Relaxed surfaces of LaGaSn (Cmcm)

Miller indices refer to the conventional cell with roughly a = 4.5 Å, b = 16.5 Å, c = 4.3 Å. A slab's termination, or an adsorbate's site, needn't be the most stable one. Unless it was free, the lattice is the bulk crystal's, which may come from another functional.

A (191) slab (14 Ga, 14 La and 14 Sn atoms), relaxed in r2SCAN+rVV10:
42
Lattice="6.0893 0 0 -2.0751 16.4415 0 0 0 27.22" pbc="T T F"
La 0.41 14.923 8.572
Sn 0.404 11.601 8.826
La 0.892 4.09 8.933
Ga 3.916 4.741 9.307
Ga 3.521 15.551 9.359
Ga 0.947 1.076 9.58
Sn 3.894 9.286 10.014
Sn -0.575 6.875 10.12
La 3.554 12.457 10.06
Sn 2.289 6.855 10.254
La 3.986 1.697 10.497
Ga 0.55 12.982 11.09
Ga 2.042 15.026 11.319
La 0.805 9.699 11.637
Sn 2.404 4.319 11.907
Sn 5.469 4.441 11.979
La -0.997 15.549 12.25
Ga 3.832 10.38 12.648
Ga -0.86 12.374 13.026
La 3.916 7.157 13.305
Sn 5.594 1.799 13.479
Sn 2.57 1.931 13.741
La 2.173 13.015 13.915
Ga 0.86 7.799 14.194
Ga 2.257 9.792 14.572
La 0.997 4.623 14.97
Sn 0.621 15.731 15.24
Sn 3.685 15.853 15.313
La -0.805 10.473 15.583
Ga 4.047 5.146 15.901
Ga -0.55 7.19 16.13
La 4.178 2.034 16.723
Sn 3.801 13.317 16.966
Sn 0.575 13.297 17.1
La 2.535 7.715 17.159
Sn 2.196 10.886 17.206
Ga 1.128 2.655 17.64
Ga 2.568 4.621 17.861
Ga 2.173 15.431 17.913
La -0.892 16.082 18.287
Sn -0.404 8.571 18.394
La -0.41 5.249 18.648

A (010) slab (4 Ga, 4 La and 4 Sn atoms), relaxed in r2SCAN+rVV10:
12
Lattice="4.218 0 0 0 4.3918 0 0 0 32.5829" pbc="T T F"
La 3.164 2.196 9.115
Ga 1.055 0 9.68
Sn 3.164 0 11.766
Sn 1.055 2.196 11.822
La 1.055 0 14.506
Ga 3.164 2.196 15.616
Ga 1.055 2.196 16.967
La 3.164 0 18.077
Sn 1.055 0 20.817
Sn 3.164 2.196 20.761
Ga 3.164 0 22.903
La 1.055 2.196 23.468

A (170) slab (12 Ga, 12 La and 12 Sn atoms), relaxed in r2SCAN+rVV10 with the first 14 atoms held:
36
Lattice="4.218 0 0 0 17.8658 0 0 0 28.2385" pbc="T T F"
Ga 3.164 16.68 11.307
Sn 1.055 10.99 12.297
Ga 1.055 3.239 12.454
La 3.164 5.736 12.548
La 1.055 0.096 13.452
Ga 3.164 2.593 13.546
Sn 3.164 12.708 13.703
Sn 1.055 14.768 14.535
Ga 1.055 7.018 14.693
La 3.164 9.515 14.786
La 1.055 3.874 15.691
Ga 3.164 6.371 15.784
Sn 3.164 16.487 15.942
Ga 1.055 10.796 16.931
Ga 1.055 13.745 8.114
La 3.164 15.946 8.189
Sn 3.164 5.659 8.366
Ga 3.164 12.739 8.89
La 1.055 10.512 9.093
Sn 1.055 4.409 10.043
Sn 1.055 7.317 9.978
Ga 1.055 17.323 10.058
La 3.164 1.846 10.344
La 1.055 14.176 11.253
Sn 3.164 8.975 11.463
Sn 1.055 0.635 16.775
La 3.164 13.3 16.986
La 1.055 7.765 17.895
Sn 3.164 5.202 18.195
Ga 3.164 10.153 18.18
Sn 3.164 2.294 18.261
La 3.164 16.964 19.145
Ga 1.055 14.737 19.349
Sn 1.055 3.952 19.873
La 1.055 11.531 20.05
Ga 3.164 13.732 20.125
